Relaxed crystal structures

Ca3Nb2O8 (I41/a), relaxed in r2SCAN:
{"group": "I4_1/a", "origin": 2, "cell": {"a": 11.656, "c": 10.07}, "sites": [["Ca", "4a", 0, 0.25, 0.125], ["Ca", "4b", 0, 0.25, 0.625], ["Ca", "16f", 0.1305, 0.0491, 0.3986], ["Nb", "16f", 0.08, 0.059, 0.8727], ["O", "16f", 0.0398, 0.4012, 0.0073], ["O", "16f", 0.0391, 0.4356, 0.7432], ["O", "16f", 0.0534, 0.3876, 0.4433], ["O", "16f", 0.1865, 0.4627, 0.2287]]}

Mg3Ta2O8 (I41/a), relaxed in r2SCAN:
{"group": "I4_1/a", "origin": 2, "cell": {"a": 11.034, "c": 9.668}, "sites": [["Mg", "4a", 0, 0.25, 0.125], ["Mg", "4b", 0, 0.25, 0.625], ["Mg", "16f", 0.1301, 0.0619, 0.3844], ["Ta", "16f", 0.0805, 0.0631, 0.8671], ["O", "16f", 0.0363, 0.3911, 0.0162], ["O", "16f", 0.0558, 0.4511, 0.7468], ["O", "16f", 0.0377, 0.3755, 0.4579], ["O", "16f", 0.1952, 0.4686, 0.2421]]}

Mg3Nb2O8 (I41/a), relaxed in r2SCAN:
{"group": "I4_1/a", "origin": 2, "cell": {"a": 11.019, "c": 9.691}, "sites": [["Mg", "4a", 0, 0.25, 0.125], ["Mg", "4b", 0, 0.25, 0.625], ["Mg", "16f", 0.1355, 0.0632, 0.381], ["Nb", "16f", 0.0815, 0.067, 0.866], ["O", "16f", 0.0349, 0.3898, 0.0138], ["O", "16f", 0.0535, 0.4525, 0.7461], ["O", "16f", 0.0349, 0.3754, 0.4588], ["O", "16f", 0.1978, 0.4708, 0.2424]]}

Sr3Ta2O8 (I41/a), relaxed in r2SCAN:
{"group": "I4_1/a", "origin": 2, "cell": {"a": 12.171, "c": 10.169}, "sites": [["Sr", "4a", 0, 0.25, 0.125], ["Sr", "4b", 0, 0.25, 0.625], ["Sr", "16f", 0.128, 0.05, 0.404], ["Ta", "16f", 0.0815, 0.0527, 0.8776], ["O", "16f", 0.0391, 0.4078, 0.0068], ["O", "16f", 0.0291, 0.4401, 0.7461], ["O", "16f", 0.0621, 0.386, 0.4357], ["O", "16f", 0.1831, 0.4582, 0.2221]]}

Mg3Nb2O8 (Cmce), relaxed in PBE0:
{"group": "Cmce", "cell": {"a": 6.132, "b": 11.862, "c": 8.576}, "sites": [["Mg", "4a", 0, 0, 0], ["Mg", "8e", 0.25, 0.1306, 0.25], ["Nb", "8f", 0, 0.1245, 0.6173], ["O", "8f", 0, 0.0001, 0.2426], ["O", "8f", 0, 0.2436, 0.2298], ["O", "16g", 0.2396, 0.1158, 0.492]]}

MgNb2O6 (Pbcn), relaxed in PBE0:
{"group": "Pbcn", "cell": {"a": 14.198, "b": 5.709, "c": 5.018}, "sites": [["Mg", "4c", 0, 0.1663, 0.25], ["Nb", "8d", 0.16, 0.3172, 0.7545], ["O", "8d", 0.0967, 0.3953, 0.4316], ["O", "8d", 0.0796, 0.1174, 0.9083], ["O", "8d", 0.2557, 0.1261, 0.5824]]}
